Relaxed surfaces of ZnMnO3 (R-3)

Miller indices refer to the conventional cell with roughly a = 4.9 Å, c = 13.8 Å. A slab's termination, or an adsorbate's site, needn't be the most stable one. Unless it was free, the lattice is the bulk crystal's, which may come from another functional.

A (0001) slab with H2O added as an adsorbate (2 H, 12 Mn, 37 O and 12 Zn atoms, net moment 36 μB), relaxed in r2SCAN with the first 18 atoms held:
63
Lattice="0 8.5692 0 -7.4212 4.2846 0 0 0 22.5581" pbc="T T F"
Zn -0.007 0.003 6.416
Zn -2.481 4.288 6.415
Zn -4.954 8.572 6.416
O -0.955 1.597 6.65
O -3.387 2.67 6.65
O -5.574 4.312 6.65
O -0.626 4.312 6.65
O -3.429 5.882 6.65
O -5.86 6.954 6.649
O -0.913 6.954 6.649
O -3.1 8.597 6.649
O -5.902 10.166 6.649
Mn -4.954 2.86 7.639
Mn -0.007 2.86 7.64
Mn -2.48 7.145 7.639
Mn -2.481 1.431 7.756
Mn -4.954 5.716 7.756
Mn -0.006 5.717 7.755
O -1.544 2.759 8.763
O -4.27 4.243 8.764
O -6.574 5.863 8.767
O -1.628 5.861 8.764
O -4.022 7.052 8.766
O -6.744 8.526 8.76
O -1.793 8.526 8.767
O -4.097 10.146 8.764
O -6.492 11.328 8.763
Zn -7.42 4.284 9.628
Zn -2.479 4.283 9.625
Zn -4.96 8.581 9.634
Zn -0.002 2.849 10.408
Zn -2.485 7.148 10.404
Zn -4.949 2.858 10.457
O -0.853 1.294 11.316
O -3.148 2.894 11.275
O -5.897 4.397 11.274
O -0.938 4.375 11.273
O -3.335 5.571 11.276
O -5.645 7.181 11.306
O -0.69 7.193 11.272
O -3.407 8.662 11.306
O -5.804 9.831 11.263
Mn -2.482 1.432 12.309
Mn -4.94 5.701 12.291
Mn -7.42 9.993 12.275
Mn -2.478 4.278 12.398
Mn -4.952 8.573 12.417
Mn -7.42 12.834 12.408
O -1.86 2.835 13.407
O -4.042 4.454 13.36
O -1.526 5.548 13.383
O -4.338 7.109 13.41
O -6.523 8.759 13.398
O -1.562 8.752 13.417
O -4.017 9.848 13.408
O -6.782 11.379 13.353
O -6.46 5.515 13.461
Zn -7.419 7.129 13.576
Zn -2.483 7.137 13.599
Zn -4.931 2.846 13.921
H -5.876 4.661 15.027
O -5.613 3.903 15.603
H -6.453 12.069 15.85

A (0001) slab with NH3 added as an adsorbate (3 H, 12 Mn, 1 N, 36 O and 12 Zn atoms, net moment 36 μB), relaxed in r2SCAN with the first 18 atoms held:
64
Lattice="0 8.5692 0 -7.4212 4.2846 0 0 0 22.5581" pbc="T T F"
Zn -0.007 0.003 6.416
Zn -2.481 4.288 6.415
Zn -4.954 8.572 6.416
O -0.955 1.597 6.65
O -3.387 2.67 6.65
O -5.574 4.312 6.65
O -0.626 4.312 6.65
O -3.429 5.882 6.65
O -5.86 6.954 6.649
O -0.913 6.954 6.649
O -3.1 8.597 6.649
O -5.902 10.166 6.649
Mn -4.954 2.86 7.639
Mn -0.007 2.86 7.64
Mn -2.48 7.145 7.639
Mn -2.481 1.431 7.756
Mn -4.954 5.716 7.756
Mn -0.006 5.717 7.755
O -1.546 2.761 8.761
O -4.267 4.241 8.764
O -6.571 5.862 8.766
O -1.625 5.863 8.766
O -4.018 7.047 8.761
O -6.746 8.529 8.762
O -1.798 8.526 8.763
O -4.103 10.141 8.768
O -6.495 11.336 8.763
Zn -0.01 0.01 9.632
Zn -2.473 4.289 9.63
Zn -4.959 8.564 9.633
Zn -2.477 7.142 10.402
Zn -4.951 11.425 10.398
Zn -0.004 2.857 10.458
O -0.863 1.269 11.268
O -3.166 2.901 11.285
O -5.884 4.376 11.286
O -0.946 4.393 11.275
O -3.328 5.577 11.29
O -5.62 7.193 11.271
O -0.699 7.184 11.302
O -3.404 8.658 11.302
O -5.803 9.859 11.289
Mn -2.469 1.435 12.294
Mn -4.957 5.718 12.291
Mn -0.005 5.706 12.297
Mn 0 0.01 12.41
Mn -2.471 4.28 12.407
Mn -4.956 8.567 12.411
O -1.843 2.836 13.377
O -4.044 4.479 13.405
O -1.526 5.539 13.412
O -6.481 5.566 13.373
O -4.341 7.117 13.411
O -6.523 8.749 13.393
O -1.561 8.775 13.425
O -3.996 9.829 13.407
O -6.812 11.404 13.408
Zn -2.474 7.146 13.529
Zn -4.951 11.425 13.553
Zn -7.418 7.155 13.91
N -0.184 2.499 15.936
H -0.955 1.843 15.999
H -6.772 6.332 16.294
H -0.396 3.306 16.508

A (0001) slab with NH3 added as an adsorbate (3 H, 12 Mn, 1 N, 36 O and 12 Zn atoms, net moment 36 μB), relaxed in r2SCAN with the first 18 atoms held:
64
Lattice="0 8.5692 0 -7.4212 4.2846 0 0 0 22.5581" pbc="T T F"
Zn -0.007 0.003 6.416
Zn -2.481 4.288 6.415
Zn -4.954 8.572 6.416
O -0.955 1.597 6.65
O -3.387 2.67 6.65
O -5.574 4.312 6.65
O -0.626 4.312 6.65
O -3.429 5.882 6.65
O -5.86 6.954 6.649
O -0.913 6.954 6.649
O -3.1 8.597 6.649
O -5.902 10.166 6.649
Mn -4.954 2.86 7.639
Mn -0.007 2.86 7.64
Mn -2.48 7.145 7.639
Mn -2.481 1.431 7.756
Mn -4.954 5.716 7.756
Mn -0.006 5.717 7.755
O -1.546 2.76 8.764
O -4.267 4.241 8.764
O -6.571 5.863 8.764
O -1.625 5.863 8.763
O -4.018 7.046 8.762
O -6.744 8.528 8.763
O -1.796 8.525 8.765
O -4.103 10.141 8.766
O -6.494 11.333 8.767
Zn -0.008 0.01 9.631
Zn -2.475 4.29 9.628
Zn -4.958 8.563 9.635
Zn -2.476 7.147 10.403
Zn -4.953 11.422 10.399
Zn -0.007 2.859 10.459
O -0.866 1.268 11.271
O -3.167 2.901 11.281
O -5.888 4.378 11.277
O -0.943 4.4 11.272
O -3.327 5.578 11.283
O -5.62 7.199 11.267
O -0.703 7.185 11.312
O -3.404 8.662 11.308
O -5.803 9.863 11.303
Mn -2.468 1.442 12.296
Mn -4.956 5.72 12.282
Mn -0.006 5.706 12.305
Mn -7.417 4.299 12.41
Mn -2.472 4.284 12.401
Mn -4.956 8.567 12.417
O -1.835 2.844 13.362
O -4.046 4.478 13.395
O -1.529 5.539 13.414
O -6.478 5.576 13.358
O -4.336 7.115 13.407
O -6.526 8.742 13.401
O -1.555 8.783 13.445
O -3.994 9.83 13.416
O -6.81 11.409 13.416
Zn -2.471 7.15 13.534
Zn -4.951 11.424 13.561
Zn -7.41 7.166 13.951
H -0.999 1.25 15.358
N -0.481 2.033 15.76
H -7.132 5.949 16.304
H -1.103 2.553 16.365

A (0001) slab (12 Mn, 36 O and 12 Zn atoms, net moment 36 μB), relaxed in r2SCAN with the first 18 atoms held:
60
Lattice="0 8.5692 0 -7.4212 4.2846 0 0 0 22.5581" pbc="T T F"
Zn -0.007 0.003 6.416
Zn -2.481 4.288 6.415
Zn -4.954 8.572 6.416
O -0.955 1.597 6.65
O -3.387 2.67 6.65
O -5.574 4.312 6.65
O -0.626 4.312 6.65
O -3.429 5.882 6.65
O -5.86 6.954 6.649
O -0.913 6.954 6.649
O -3.1 8.597 6.649
O -5.902 10.166 6.649
Mn -4.954 2.86 7.639
Mn -0.007 2.86 7.64
Mn -2.48 7.145 7.639
Mn -2.481 1.431 7.756
Mn -4.954 5.716 7.756
Mn -0.006 5.717 7.755
O -1.546 2.762 8.764
O -4.269 4.241 8.764
O -6.574 5.86 8.764
O -1.626 5.86 8.764
O -4.02 7.047 8.764
O -6.743 8.526 8.764
O -1.795 8.526 8.764
O -4.1 10.145 8.764
O -6.493 11.332 8.764
Zn -0.006 0.003 9.635
Zn -2.48 4.288 9.635
Zn -4.954 8.573 9.635
Zn -4.954 2.859 10.418
Zn -0.006 2.859 10.418
Zn -2.48 7.144 10.418
O -0.86 1.287 11.287
O -3.165 2.906 11.286
O -5.889 4.385 11.286
O -0.941 4.385 11.286
O -3.334 5.571 11.286
O -5.639 7.191 11.286
O -0.691 7.191 11.286
O -3.415 8.67 11.286
O -5.808 9.856 11.286
Mn -2.48 1.431 12.295
Mn -4.953 5.716 12.295
Mn -0.006 5.716 12.295
Mn -0.006 0.003 12.412
Mn -2.48 4.288 12.411
Mn -4.954 8.572 12.411
O -1.861 2.835 13.401
O -4.048 4.477 13.401
O -6.479 5.55 13.401
O -1.531 5.55 13.401
O -4.334 7.119 13.401
O -6.521 8.762 13.401
O -1.574 8.762 13.401
O -4.006 9.835 13.401
O -6.808 11.404 13.401
Zn -4.953 2.859 13.637
Zn -0.006 2.859 13.633
Zn -2.48 7.144 13.635
